Relaxed structures from a DFT study of F on Se's site in free-standing monolayer 1T-PtSe2

They can include metastable forms and reference structures, such as a clean host or a free molecule. Learned potentials proposed many of the starting structures, and made any amorphous part.

A slab (FPt25Se49, net moment 1 μB), relaxed in HSE06:
75
Lattice="18.4601 0 0 -9.23 15.9869 0 0 0 19" pbc="T T F"
Se 3.833 4.337 8.113
Se 16.551 1.021 8.191
Se 1.806 1.067 8.248
Se 5.529 1.056 8.226
Se 9.229 1.061 8.24
Se 12.907 1.056 8.244
Se -0.012 4.216 8.247
Se 7.429 4.272 8.217
Se 1.84 7.446 8.226
Se 5.575 7.483 8.217
Se 3.694 10.647 8.24
Se 1.836 13.842 8.25
Se 5.529 13.836 8.244
Se 14.846 4.223 8.319
Se 11.106 4.268 8.255
Se -1.849 7.441 8.267
Se 12.956 7.45 8.292
Se 9.27 7.476 8.258
Se -0.01 10.643 8.256
Se -3.692 10.65 8.277
Se 7.41 10.67 8.256
Se 11.09 10.681 8.292
Se -1.857 13.843 8.256
Se -5.549 13.851 8.267
Se 9.241 13.931 8.319
Pt 3.675 0.015 9.539
Pt 7.375 -0.001 9.539
Pt 18.401 0.022 9.539
Pt 16.611 3.123 9.539
Pt 1.889 3.215 9.456
Pt 5.557 3.21 9.495
Pt 9.245 3.194 9.543
Pt 0.011 6.361 9.539
Pt 3.719 6.393 9.495
Pt 7.406 6.4 9.529
Pt 1.847 9.573 9.539
Pt 5.549 9.595 9.543
Pt 3.684 12.774 9.549
Pt 1.835 15.976 9.549
Pt 5.51 15.963 9.545
Pt 12.939 3.183 9.56
Pt -3.666 6.362 9.59
Pt 11.096 6.391 9.574
Pt -5.527 9.59 9.589
Pt -1.842 9.575 9.569
Pt 9.243 9.6 9.574
Pt -7.392 12.816 9.59
Pt -3.698 12.789 9.569
Pt -0.007 12.777 9.555
Pt 7.387 12.8 9.56
F -0.382 1.903 10.601
Se 7.381 2.136 10.829
Se 11.085 2.122 10.848
Se 3.686 2.172 10.785
Se 1.885 5.292 10.785
Se 5.555 5.331 10.805
Se 9.236 5.324 10.849
Se 0.014 8.498 10.85
Se 3.702 8.51 10.828
Se 7.389 8.522 10.849
Se 1.842 11.704 10.849
Se 5.541 11.724 10.848
Se -0.012 14.916 10.849
Se 14.772 2.087 10.865
Se -1.797 5.248 10.861
Se 12.932 5.304 10.887
Se -3.681 8.502 10.877
Se 11.081 8.521 10.884
Se -5.546 11.733 10.878
Se -1.848 11.715 10.866
Se 9.22 11.733 10.887
Se -3.703 14.936 10.85
Se 3.67 14.901 10.86
Se 7.354 14.934 10.865
Se -7.423 14.992 10.861

A slab (FPt25Se49, net moment 1 μB), relaxed in HSE06:
75
Lattice="18.4601 0 0 -9.23 15.9869 0 0 0 19" pbc="T T F"
Se 14.627 4.344 8.113
Se 1.908 1.029 8.191
Se 5.552 1.064 8.243
Se 9.231 1.069 8.24
Se 12.931 1.064 8.226
Se 16.655 1.074 8.246
Se 0.013 4.224 8.247
Se 11.031 4.28 8.217
Se -1.839 7.454 8.226
Se 12.885 7.491 8.217
Se -3.694 10.655 8.239
Se -5.53 13.844 8.243
Se -1.836 13.85 8.249
Se 3.615 4.231 8.319
Se 7.354 4.276 8.256
Se 1.849 7.449 8.267
Se 5.505 7.457 8.292
Se 9.19 7.483 8.258
Se 0.01 10.65 8.255
Se 3.692 10.658 8.276
Se 7.37 10.688 8.291
Se 11.05 10.678 8.255
Se 1.858 13.85 8.255
Se 5.549 13.858 8.266
Se 9.219 13.939 8.319
Pt 0.058 0.029 9.539
Pt 11.085 0.007 9.539
Pt 14.785 0.022 9.538
Pt 1.85 3.131 9.539
Pt 9.215 3.201 9.543
Pt 12.903 3.218 9.495
Pt 16.572 3.221 9.454
Pt -0.011 6.369 9.538
Pt 11.054 6.408 9.529
Pt 14.741 6.401 9.495
Pt -1.847 9.581 9.539
Pt 12.911 9.603 9.543
Pt -3.684 12.782 9.548
Pt -5.51 15.971 9.544
Pt -1.835 15.984 9.548
Pt 5.521 3.191 9.561
Pt 3.666 6.37 9.59
Pt 7.364 6.398 9.574
Pt 1.842 9.583 9.568
Pt 5.527 9.598 9.588
Pt 9.217 9.608 9.574
Pt -7.387 12.807 9.56
Pt 0.008 12.785 9.554
Pt 3.698 12.797 9.568
Pt 7.392 12.823 9.589
F 0.382 1.915 10.602
Se 7.375 2.129 10.848
Se 11.078 2.144 10.828
Se 14.775 2.18 10.784
Se -1.885 5.298 10.784
Se 9.224 5.331 10.849
Se 12.906 5.338 10.805
Se -3.701 8.518 10.828
Se -0.014 8.506 10.849
Se 11.071 8.53 10.849
Se -5.541 11.732 10.847
Se -1.842 11.712 10.848
Se 0.012 14.924 10.848
Se 3.703 14.944 10.849
Se 3.688 2.095 10.865
Se 1.797 5.256 10.861
Se 5.528 5.312 10.887
Se 3.681 8.511 10.877
Se 7.379 8.529 10.884
Se 1.848 11.723 10.865
Se 5.546 11.741 10.877
Se 9.24 11.741 10.886
Se -7.355 14.942 10.865
Se -3.671 14.909 10.859
Se 7.423 15 10.861

A slab (FPt25Se49, charge -1), relaxed in HSE06:
75
Lattice="18.4601 0 0 -9.23 15.9869 0 0 0 19" pbc="T T F"
Se 14.393 4.48 8.006
Se 1.932 1.017 8.309
Se 5.562 1.062 8.347
Se 9.236 1.071 8.321
Se 12.946 1.06 8.291
Se 11.006 4.282 8.283
Se -1.829 7.442 8.291
Se 12.871 7.512 8.283
Se -3.694 10.65 8.321
Se 0.026 10.641 8.328
Se -5.523 13.837 8.346
Se -1.825 13.843 8.325
Se 1.874 13.842 8.327
Se 16.7 1.069 8.362
Se 0.041 4.187 8.362
Se 3.622 4.226 8.426
Se 7.352 4.278 8.352
Se 1.868 7.44 8.358
Se 5.508 7.455 8.398
Se 9.178 7.49 8.351
Se 3.705 10.65 8.369
Se 7.374 10.687 8.397
Se 11.048 10.678 8.352
Se 5.567 13.846 8.358
Se 9.227 13.935 8.425
Pt 12.895 3.224 9.534
Pt 16.607 3.201 9.531
Pt 14.732 6.405 9.534
Pt 11.099 0.005 9.606
Pt 14.802 0.029 9.613
Pt 9.213 3.198 9.632
Pt -0.008 6.352 9.614
Pt 11.055 6.407 9.598
Pt -5.547 9.606 9.632
Pt -1.839 9.57 9.606
Pt -3.669 12.773 9.634
Pt 0.02 12.778 9.627
Pt -1.82 15.976 9.635
Pt 0.086 0.017 9.659
Pt 1.875 3.115 9.659
Pt 5.531 3.182 9.668
Pt 3.671 6.363 9.696
Pt 7.367 6.396 9.676
Pt 1.85 9.575 9.654
Pt 5.532 9.595 9.692
Pt 9.221 9.607 9.676
Pt -7.375 12.804 9.668
Pt 3.708 12.795 9.654
Pt 7.401 12.824 9.696
Pt -5.489 15.959 9.656
F 0.491 1.845 10.761
Se 14.776 2.212 10.805
Se -1.911 5.282 10.805
Se 12.915 5.333 10.839
Se 11.085 2.132 10.907
Se 9.236 5.325 10.933
Se -3.687 8.518 10.907
Se -0.015 8.497 10.922
Se 11.083 8.524 10.932
Se -1.826 11.701 10.922
Se 1.852 11.72 10.947
Se 0.03 14.915 10.922
Se 3.71 14.948 10.921
Se 3.718 2.074 10.99
Se 7.379 2.106 10.956
Se 1.794 5.25 10.959
Se 5.535 5.303 10.994
Se 3.681 8.509 10.977
Se 7.385 8.526 10.989
Se -5.518 11.741 10.956
Se 5.548 11.742 10.977
Se 9.251 11.739 10.993
Se -7.321 14.926 10.99
Se -3.642 14.892 10.956
Se 7.427 15.006 10.958

A slab (FPt25Se49, charge +1), relaxed in rev-vdW-DF2:
75
Lattice="18.5935 0 0 -9.2967 16.1024 0 0 0 19" pbc="T T F"
Se 1.878 1.063 8.124
Se 16.716 1.064 8.127
Se -0.001 4.314 8.127
Se 5.582 1.072 8.199
Se 9.297 1.071 8.218
Se 13.012 1.072 8.2
Se 7.426 4.29 8.222
Se 11.167 4.29 8.221
Se -1.859 7.518 8.2
Se 1.86 7.518 8.201
Se 5.569 7.506 8.222
Se 9.296 7.514 8.221
Se 13.025 7.506 8.22
Se -3.716 10.736 8.216
Se 0 10.736 8.224
Se 3.716 10.736 8.218
Se 7.439 10.747 8.221
Se 11.154 10.746 8.22
Se -5.575 13.953 8.198
Se -1.858 13.955 8.223
Se 1.858 13.955 8.225
Se 5.575 13.954 8.2
Se 3.668 4.264 8.252
Se 14.926 4.264 8.253
Se 9.296 14.015 8.25
Pt 0.001 0.03 9.451
Pt 3.713 0.003 9.506
Pt 7.434 0.002 9.541
Pt 11.159 0.002 9.542
Pt 14.88 0.003 9.508
Pt -1.834 3.206 9.454
Pt 1.833 3.205 9.453
Pt 5.558 3.22 9.535
Pt 9.297 3.218 9.544
Pt 13.035 3.22 9.534
Pt -3.708 6.424 9.534
Pt 0 6.434 9.508
Pt 3.708 6.423 9.535
Pt 7.434 6.439 9.547
Pt 11.16 6.439 9.546
Pt -5.576 9.662 9.542
Pt -1.86 9.658 9.541
Pt 1.86 9.658 9.542
Pt 5.576 9.663 9.544
Pt 9.297 9.666 9.546
Pt -7.447 12.899 9.532
Pt -3.722 12.884 9.54
Pt 3.722 12.884 9.542
Pt 7.447 12.9 9.534
Pt 0 12.882 9.55
F 0.005 2.143 10.433
Se 3.653 2.143 10.831
Se 14.94 2.143 10.833
Se -1.824 5.313 10.833
Se 1.824 5.312 10.832
Se -7.467 15.086 10.83
Se 7.468 15.088 10.831
Se 7.421 2.157 10.855
Se 11.173 2.157 10.856
Se 5.571 5.363 10.876
Se 9.297 5.369 10.869
Se 13.023 5.364 10.875
Se -3.72 8.569 10.854
Se 0 8.57 10.861
Se 3.719 8.569 10.855
Se 7.439 8.588 10.869
Se 11.155 8.587 10.867
Se -5.595 11.818 10.853
Se -1.866 11.805 10.871
Se 1.865 11.805 10.871
Se 5.595 11.818 10.855
Se 9.297 11.817 10.874
Se -3.735 15.038 10.86
Se 0 15.036 10.871
Se 3.734 15.038 10.862

A slab (FPt64Se127, charge +1), relaxed in r2SCAN+rVV10:
192
Lattice="29.4756 0 0 -14.7378 25.5266 0 0 0 19" pbc="T T F"
Se 1.857 1.055 8.12
Se 27.618 1.057 8.123
Se -0.001 4.271 8.123
Se 5.527 1.063 8.195
Se 9.208 1.06 8.218
Se 12.894 1.06 8.223
Se 16.581 1.06 8.223
Se 20.268 1.062 8.217
Se 23.949 1.062 8.196
Se 3.623 4.219 8.248
Se 7.348 4.248 8.218
Se 11.045 4.249 8.22
Se 14.738 4.25 8.22
Se 18.43 4.249 8.22
Se 22.127 4.248 8.217
Se 25.853 4.218 8.249
Se -1.841 7.446 8.195
Se 1.841 7.446 8.196
Se 5.511 7.431 8.218
Se 9.201 7.439 8.219
Se 12.892 7.441 8.218
Se 16.584 7.441 8.218
Se 20.274 7.439 8.219
Se 23.964 7.431 8.217
Se -3.681 10.635 8.217
Se 0 10.635 8.218
Se 3.681 10.635 8.217
Se 7.361 10.631 8.22
Se 11.048 10.635 8.218
Se 14.738 10.636 8.216
Se 18.427 10.635 8.218
Se 22.115 10.631 8.22
Se -5.524 13.827 8.222
Se -1.841 13.827 8.226
Se 1.841 13.827 8.226
Se 5.524 13.827 8.222
Se 9.207 13.829 8.22
Se 12.894 13.832 8.217
Se 16.581 13.832 8.217
Se 20.268 13.829 8.22
Se -7.367 17.02 8.223
Se -3.683 17.018 8.228
Se 0 17.017 8.23
Se 3.683 17.018 8.228
Se 7.367 17.02 8.223
Se 11.053 17.027 8.219
Se 14.738 17.029 8.218
Se 18.422 17.027 8.219
Se -9.21 20.213 8.217
Se -5.526 20.21 8.226
Se -1.842 20.209 8.23
Se 1.842 20.209 8.23
Se 5.527 20.21 8.226
Se 9.21 20.213 8.217
Se 12.9 20.23 8.217
Se 16.575 20.229 8.216
Se -11.052 23.4 8.194
Se -7.369 23.4 8.217
Se -3.685 23.399 8.227
Se 0 23.398 8.229
Se 3.685 23.399 8.227
Se 7.37 23.4 8.218
Se 11.052 23.401 8.196
Se 14.737 23.471 8.247
Pt 0.001 0.035 9.457
Pt 3.676 0.005 9.503
Pt 7.362 0.002 9.537
Pt 11.05 0.001 9.548
Pt 18.425 0.001 9.548
Pt 22.114 0.002 9.538
Pt 25.799 0.005 9.505
Pt -1.812 3.174 9.459
Pt 1.811 3.173 9.458
Pt 5.499 3.188 9.532
Pt 9.2 3.188 9.543
Pt 12.893 3.191 9.545
Pt 16.583 3.191 9.545
Pt 20.275 3.189 9.543
Pt 23.976 3.188 9.532
Pt -3.669 6.36 9.531
Pt 0 6.372 9.505
Pt 3.669 6.359 9.532
Pt 7.359 6.376 9.545
Pt 11.048 6.379 9.543
Pt 14.738 6.38 9.542
Pt 18.427 6.379 9.543
Pt 22.117 6.376 9.544
Pt -5.52 9.564 9.543
Pt -1.841 9.566 9.537
Pt 1.841 9.565 9.538
Pt 5.52 9.564 9.543
Pt 9.207 9.569 9.543
Pt 12.894 9.571 9.541
Pt 16.581 9.571 9.541
Pt 20.269 9.569 9.543
Pt -7.368 12.761 9.545
Pt -3.684 12.76 9.548
Pt 0 12.76 9.549
Pt 3.684 12.76 9.548
Pt 7.368 12.761 9.545
Pt 11.053 12.764 9.542
Pt 14.738 12.765 9.541
Pt 18.423 12.764 9.542
Pt -9.213 15.957 9.545
Pt 9.213 15.957 9.545
Pt 12.896 15.959 9.543
Pt 16.579 15.959 9.543
Pt -7.371 19.147 9.548
Pt 7.371 19.147 9.548
Pt -11.057 19.155 9.542
Pt 11.057 19.155 9.543
Pt 14.738 19.157 9.543
Pt -9.217 22.341 9.537
Pt -5.53 22.338 9.55
Pt 5.53 22.338 9.549
Pt 9.217 22.341 9.538
Pt -12.907 22.36 9.53
Pt 12.906 22.361 9.532
Pt 14.738 0.001 9.551
Pt -5.527 15.954 9.55
Pt -1.842 15.953 9.554
Pt 1.842 15.953 9.554
Pt 5.527 15.954 9.55
Pt -3.686 19.145 9.554
Pt 0 19.145 9.555
Pt 3.686 19.145 9.554
Pt -1.843 22.336 9.554
Pt 1.843 22.336 9.554
F 0.005 2.126 10.43
Se 3.614 2.122 10.833
Se 25.861 2.122 10.834
Se -1.803 5.261 10.834
Se 1.803 5.26 10.834
Se -12.926 24.525 10.832
Se 12.927 24.527 10.833
Se 7.343 2.134 10.857
Se 11.043 2.133 10.868
Se 14.738 2.132 10.871
Se 18.432 2.133 10.868
Se 22.133 2.134 10.857
Se 5.511 5.309 10.873
Se 9.202 5.318 10.868
Se 12.893 5.32 10.868
Se 16.583 5.32 10.868
Se 20.273 5.317 10.869
Se 23.965 5.309 10.872
Se -3.677 8.483 10.856
Se 0 8.485 10.857
Se 3.677 8.483 10.857
Se 7.364 8.501 10.868
Se 11.051 8.507 10.867
Se 14.738 8.509 10.865
Se 18.424 8.507 10.867
Se 22.111 8.501 10.868
Se -5.527 11.688 10.867
Se -1.842 11.688 10.871
Se 1.842 11.688 10.871
Se 5.527 11.688 10.867
Se 9.212 11.696 10.867
Se 12.896 11.699 10.865
Se 16.58 11.699 10.865
Se 20.264 11.696 10.867
Se -7.373 14.888 10.87
Se -3.687 14.885 10.876
Se 0 14.884 10.877
Se 3.687 14.885 10.876
Se 7.373 14.888 10.87
Se 11.057 14.892 10.867
Se 14.738 14.893 10.867
Se 18.419 14.892 10.867
Se -9.221 18.087 10.867
Se -5.532 18.082 10.876
Se -1.844 18.08 10.88
Se 1.844 18.08 10.88
Se 5.532 18.082 10.876
Se 9.221 18.087 10.867
Se 12.9 18.089 10.868
Se 16.576 18.089 10.868
Se -11.072 21.291 10.856
Se -7.38 21.278 10.871
Se -3.69 21.275 10.878
Se 0 21.274 10.88
Se 3.69 21.275 10.878
Se 7.38 21.278 10.871
Se 11.072 21.292 10.857
Se 14.738 21.291 10.872
Se -9.232 24.475 10.856
Se -5.537 24.47 10.871
Se -1.845 24.467 10.876
Se 1.845 24.467 10.876
Se 5.537 24.468 10.871
Se 9.232 24.475 10.858

A slab (FPt25Se49, net moment 1 μB), relaxed in rev-vdW-DF2:
75
Lattice="18.5935 0 0 -9.2967 16.1024 0 0 0 19" pbc="T T F"
Se 1.912 1.043 8.141
Se 14.8 4.337 8.121
Se 5.594 1.07 8.195
Se 9.304 1.074 8.199
Se 13.03 1.069 8.185
Se 16.766 1.084 8.186
Se 0.006 4.262 8.186
Se 7.424 4.3 8.211
Se 11.131 4.302 8.185
Se -1.848 7.505 8.185
Se 1.865 7.502 8.213
Se 5.561 7.509 8.236
Se 9.276 7.526 8.217
Se 12.995 7.532 8.185
Se -3.715 10.729 8.198
Se 0.012 10.726 8.208
Se 3.724 10.732 8.223
Se 11.144 10.743 8.21
Se 7.434 10.753 8.235
Se -5.567 13.943 8.195
Se -1.847 13.948 8.204
Se 1.873 13.95 8.209
Se 5.592 13.957 8.213
Se 3.664 4.267 8.253
Se 9.293 14.016 8.252
Pt 16.706 3.236 9.438
Pt 0.046 0.021 9.487
Pt 11.17 0.003 9.52
Pt 14.896 0.014 9.513
Pt 1.863 3.17 9.487
Pt 5.563 3.213 9.533
Pt 9.291 3.219 9.528
Pt 13.021 3.229 9.491
Pt -0.002 6.416 9.513
Pt 7.427 6.439 9.55
Pt 11.149 6.445 9.52
Pt 14.87 6.432 9.491
Pt -1.854 9.648 9.52
Pt -5.579 9.667 9.528
Pt 1.862 9.65 9.54
Pt 9.293 9.671 9.549
Pt -7.438 12.899 9.533
Pt -3.709 12.874 9.526
Pt 0.011 12.876 9.531
Pt 3.73 12.885 9.54
Pt -5.555 16.089 9.514
Pt -1.847 16.098 9.526
Pt 3.702 6.415 9.554
Pt 5.575 9.663 9.558
Pt 7.452 12.909 9.554
F 0.289 1.981 10.541
Se 7.433 2.143 10.849
Se 11.17 2.155 10.835
Se 14.906 2.175 10.806
Se -1.868 5.327 10.806
Se 13.015 5.368 10.826
Se -3.718 8.572 10.834
Se -0.004 8.566 10.849
Se -5.577 11.814 10.848
Se -1.852 11.796 10.85
Se 3.737 15.043 10.849
Se 3.701 2.116 10.854
Se 1.821 5.296 10.85
Se 5.571 5.35 10.879
Se 9.298 5.366 10.855
Se 3.715 8.57 10.869
Se 7.439 8.587 10.878
Se 11.158 8.588 10.855
Se 1.867 11.804 10.861
Se 5.592 11.821 10.869
Se 9.309 11.823 10.878
Se -3.702 15.019 10.855
Se 0.014 15.029 10.85
Se -7.419 15.06 10.854
Se 7.48 15.098 10.85

A slab (FPt64Se127, net moment 1 μB), relaxed in r2SCAN+rVV10:
192
Lattice="29.4756 0 0 -14.7378 25.5266 0 0 0 19" pbc="T T F"
Se 1.901 1.03 8.146
Se 25.693 4.311 8.107
Se 5.544 1.057 8.203
Se 9.218 1.061 8.215
Se 12.899 1.063 8.218
Se 16.582 1.063 8.217
Se 20.267 1.064 8.209
Se 23.962 1.061 8.193
Se 27.671 1.078 8.197
Se 0.007 4.214 8.197
Se 7.353 4.253 8.225
Se 11.047 4.256 8.223
Se 14.733 4.256 8.22
Se 18.414 4.256 8.21
Se 22.086 4.26 8.185
Se -1.833 7.435 8.191
Se 1.845 7.427 8.22
Se 5.504 7.423 8.247
Se 9.195 7.442 8.239
Se 12.884 7.448 8.229
Se 16.568 7.451 8.218
Se 20.25 7.453 8.201
Se 23.934 7.46 8.184
Se -3.684 10.633 8.207
Se 0.007 10.626 8.217
Se 3.684 10.625 8.235
Se 7.357 10.628 8.246
Se 11.041 10.638 8.241
Se 14.726 10.643 8.23
Se 18.411 10.643 8.217
Se 22.101 10.642 8.209
Se -5.525 13.825 8.215
Se -1.836 13.821 8.218
Se 1.848 13.82 8.23
Se 5.527 13.823 8.24
Se 9.206 13.83 8.245
Se 12.887 13.837 8.241
Se 16.571 13.835 8.229
Se 20.26 13.83 8.218
Se -7.367 17.015 8.217
Se -3.678 17.013 8.219
Se 0.008 17.012 8.226
Se 3.691 17.014 8.234
Se 7.372 17.02 8.24
Se 11.055 17.032 8.246
Se 14.732 17.034 8.239
Se 18.418 17.023 8.222
Se -9.206 20.204 8.214
Se -5.519 20.204 8.219
Se -1.834 20.204 8.222
Se 1.851 20.205 8.226
Se 5.536 20.207 8.231
Se 9.22 20.215 8.236
Se 12.903 20.239 8.247
Se 16.573 20.224 8.225
Se -11.039 23.387 8.203
Se -7.358 23.393 8.215
Se -3.676 23.395 8.219
Se 0.007 23.397 8.221
Se 3.693 23.397 8.22
Se 7.381 23.399 8.218
Se 11.07 23.406 8.221
Se 3.619 4.216 8.267
Se 14.738 23.476 8.267
Pt 0.053 0.03 9.504
Pt 14.743 -0.001 9.544
Pt 18.429 0.002 9.54
Pt 22.12 0.009 9.529
Pt 25.814 0.021 9.521
Pt 1.843 3.13 9.504
Pt 5.509 3.178 9.543
Pt 9.205 3.186 9.545
Pt 12.893 3.19 9.545
Pt 16.579 3.192 9.541
Pt 20.263 3.194 9.53
Pt 23.95 3.204 9.495
Pt 27.607 3.206 9.45
Pt -0.007 6.352 9.52
Pt 14.732 6.383 9.547
Pt 18.416 6.385 9.534
Pt 22.1 6.386 9.514
Pt 25.781 6.375 9.494
Pt -5.53 9.573 9.528
Pt -1.843 9.557 9.527
Pt 1.837 9.554 9.549
Pt 16.574 9.576 9.545
Pt 20.259 9.576 9.533
Pt -7.37 12.763 9.539
Pt -3.683 12.757 9.538
Pt 0.001 12.752 9.546
Pt 18.418 12.768 9.546
Pt -1.838 15.948 9.545
Pt -9.212 15.957 9.543
Pt -5.524 15.95 9.542
Pt -7.364 19.141 9.542
Pt -3.678 19.14 9.545
Pt 0.007 19.141 9.549
Pt -11.052 19.153 9.544
Pt -9.201 22.33 9.539
Pt -5.518 22.331 9.543
Pt -1.835 22.332 9.546
Pt 1.85 22.335 9.547
Pt 5.537 22.341 9.547
Pt 9.225 22.35 9.55
Pt -12.894 22.358 9.543
Pt -11.028 25.512 9.523
Pt -7.359 25.521 9.539
Pt -3.679 25.524 9.543
Pt 3.661 6.347 9.564
Pt 7.355 6.37 9.565
Pt 11.045 6.379 9.555
Pt 5.515 9.556 9.567
Pt 9.202 9.567 9.568
Pt 12.888 9.573 9.558
Pt 3.683 12.754 9.56
Pt 7.365 12.758 9.568
Pt 11.049 12.766 9.567
Pt 14.733 12.769 9.558
Pt 1.846 15.948 9.555
Pt 5.53 15.952 9.563
Pt 9.213 15.96 9.568
Pt 12.895 15.965 9.567
Pt 16.578 15.962 9.554
Pt 3.692 19.145 9.555
Pt 7.377 19.151 9.561
Pt 11.061 19.163 9.568
Pt 14.741 19.163 9.565
Pt 12.914 22.374 9.564
F 0.323 1.937 10.565
Se 22.122 2.139 10.845
Se 25.818 2.163 10.81
Se -1.859 5.278 10.809
Se 20.265 5.322 10.849
Se 23.945 5.321 10.827
Se -3.686 8.491 10.843
Se 22.104 8.507 10.849
Se 3.672 2.091 10.866
Se 7.36 2.122 10.86
Se 11.05 2.125 10.866
Se 14.738 2.127 10.868
Se 18.424 2.129 10.864
Se 1.796 5.24 10.86
Se 5.513 5.293 10.89
Se 9.205 5.308 10.879
Se 12.892 5.315 10.873
Se 16.579 5.319 10.865
Se -0.012 8.481 10.856
Se 3.668 8.479 10.881
Se 7.36 8.495 10.893
Se 11.049 8.504 10.885
Se 14.736 8.509 10.874
Se 18.42 8.51 10.862
Se -5.527 11.697 10.863
Se -1.845 11.683 10.86
Se 1.836 11.683 10.876
Se 5.522 11.686 10.887
Se 9.209 11.695 10.892
Se 12.894 11.7 10.886
Se 16.579 11.702 10.874
Se 20.263 11.7 10.864
Se -7.369 14.891 10.866
Se -3.683 14.883 10.866
Se 0 14.88 10.873
Se 3.685 14.884 10.884
Se 7.371 14.889 10.89
Se 11.056 14.895 10.892
Se 14.74 14.897 10.885
Se 18.423 14.895 10.872
Se -9.211 18.085 10.865
Se -5.523 18.077 10.868
Se -1.838 18.076 10.871
Se 1.847 18.078 10.878
Se 5.533 18.084 10.884
Se 9.221 18.092 10.887
Se 12.903 18.095 10.892
Se 16.586 18.092 10.878
Se -11.054 21.282 10.86
Se -7.362 21.268 10.868
Se -3.678 21.268 10.87
Se 0.007 21.271 10.872
Se 3.693 21.277 10.874
Se 7.381 21.286 10.877
Se 11.071 21.301 10.881
Se 14.752 21.297 10.89
Se -12.871 24.492 10.866
Se -9.197 24.455 10.867
Se -5.52 24.459 10.868
Se -1.837 24.461 10.869
Se 1.849 24.465 10.868
Se 5.54 24.474 10.862
Se 9.23 24.488 10.858
Se 12.94 24.543 10.861

A slab (FPt25Se49, charge -1), relaxed in r2SCAN+rVV10:
75
Lattice="18.4222 0 0 -9.2111 15.9541 0 0 0 19" pbc="T T F"
Se 3.776 4.302 8.121
Se 14.647 4.302 8.121
Se 1.82 1.051 8.221
Se 5.516 1.06 8.2
Se 9.211 1.069 8.201
Se 12.906 1.06 8.199
Se 16.602 1.051 8.221
Se 0 4.207 8.204
Se 7.387 4.259 8.2
Se 11.035 4.259 8.2
Se -1.846 7.436 8.179
Se 1.846 7.436 8.179
Se 5.542 7.457 8.198
Se 9.211 7.454 8.216
Se 12.881 7.457 8.198
Se -3.693 10.633 8.2
Se 0 10.63 8.188
Se 3.693 10.633 8.2
Se 7.376 10.643 8.219
Se 11.046 10.643 8.219
Se -5.534 13.821 8.214
Se -1.846 13.824 8.195
Se 1.846 13.824 8.195
Se 5.534 13.821 8.214
Se 9.211 13.871 8.251
Pt 3.678 0 9.532
Pt 7.365 -0.001 9.519
Pt 11.057 -0.001 9.519
Pt 14.744 0 9.531
Pt 1.854 3.19 9.47
Pt 5.517 3.192 9.511
Pt 9.211 3.187 9.537
Pt 12.905 3.192 9.511
Pt 16.568 3.19 9.47
Pt 0 6.361 9.493
Pt 3.683 6.368 9.502
Pt 7.368 6.38 9.531
Pt 11.055 6.38 9.531
Pt 14.739 6.368 9.502
Pt -5.527 9.575 9.536
Pt -1.842 9.562 9.51
Pt 1.842 9.562 9.51
Pt 5.527 9.575 9.536
Pt 9.211 9.577 9.548
Pt -7.371 12.772 9.55
Pt -3.684 12.761 9.527
Pt 0 12.758 9.515
Pt 3.684 12.761 9.527
Pt 7.371 12.772 9.55
Pt 9.211 15.928 9.54
F -0.001 1.671 10.708
Se 3.656 2.14 10.827
Se 14.766 2.14 10.826
Se -1.835 5.28 10.802
Se 1.835 5.28 10.803
Se 5.518 5.311 10.838
Se 12.904 5.311 10.838
Se -3.675 8.496 10.839
Se 0 8.496 10.826
Se 3.675 8.496 10.839
Se -1.837 11.69 10.84
Se 1.837 11.69 10.84
Se 0 14.886 10.839
Se 7.357 2.119 10.852
Se 11.066 2.119 10.852
Se 9.211 5.314 10.857
Se 7.364 8.507 10.862
Se 11.058 8.507 10.862
Se -5.519 11.702 10.864
Se 5.519 11.702 10.864
Se 9.211 11.705 10.877
Se -7.361 14.904 10.879
Se -3.678 14.888 10.851
Se 3.678 14.888 10.851
Se 7.361 14.904 10.879

A slab (FPt25Se49, charge -1), relaxed in rev-vdW-DF2:
75
Lattice="18.5935 0 0 -9.2967 16.1024 0 0 0 19" pbc="T T F"
Se 3.748 4.311 8.145
Se 14.846 4.311 8.145
Se 1.861 1.069 8.161
Se 5.574 1.069 8.177
Se 9.297 1.074 8.183
Se 13.019 1.069 8.177
Se 16.733 1.069 8.161
Se 0 4.259 8.178
Se 7.457 4.299 8.183
Se 11.137 4.299 8.183
Se -1.857 7.501 8.181
Se 1.857 7.501 8.181
Se 5.589 7.525 8.19
Se 9.297 7.518 8.21
Se 13.004 7.525 8.19
Se -3.723 10.727 8.191
Se 0 10.724 8.185
Se 3.723 10.727 8.191
Se 7.438 10.729 8.202
Se 11.155 10.729 8.202
Se -5.583 13.948 8.187
Se -1.862 13.949 8.183
Se 1.862 13.949 8.183
Se 5.583 13.948 8.187
Se 9.297 13.974 8.202
Pt 1.883 3.217 9.444
Pt 16.71 3.217 9.445
Pt 3.714 -0.001 9.498
Pt 14.88 -0.001 9.498
Pt 5.558 3.216 9.499
Pt 9.297 3.215 9.52
Pt 13.036 3.216 9.499
Pt 0 6.414 9.496
Pt 3.708 6.419 9.505
Pt 7.431 6.435 9.524
Pt 11.162 6.435 9.524
Pt 14.885 6.419 9.505
Pt -1.859 9.648 9.509
Pt 1.859 9.648 9.509
Pt -5.578 9.661 9.529
Pt 5.578 9.661 9.529
Pt 9.297 9.668 9.535
Pt -7.445 12.899 9.524
Pt -3.721 12.878 9.512
Pt 0 12.875 9.507
Pt 3.72 12.878 9.512
Pt 7.445 12.899 9.524
Pt -1.862 16.1 9.504
Pt 1.862 16.1 9.504
Pt 9.297 16.097 9.459
F 0 1.991 10.449
Se 3.684 2.14 10.821
Se 7.428 2.141 10.831
Se 11.165 2.141 10.831
Se 14.909 2.14 10.821
Se -1.842 5.314 10.815
Se 1.842 5.314 10.815
Se 5.565 5.352 10.832
Se 9.297 5.36 10.845
Se 13.028 5.352 10.832
Se -3.714 8.573 10.836
Se 0 8.57 10.829
Se 3.713 8.573 10.836
Se -5.578 11.814 10.845
Se -1.858 11.8 10.833
Se 1.858 11.8 10.833
Se 5.578 11.814 10.845
Se -3.719 15.027 10.832
Se 0 15.025 10.829
Se 3.719 15.027 10.832
Se -7.451 15.073 10.835
Se 7.451 15.073 10.835
Se 7.434 8.584 10.853
Se 11.159 8.584 10.853
Se 9.297 11.824 10.855
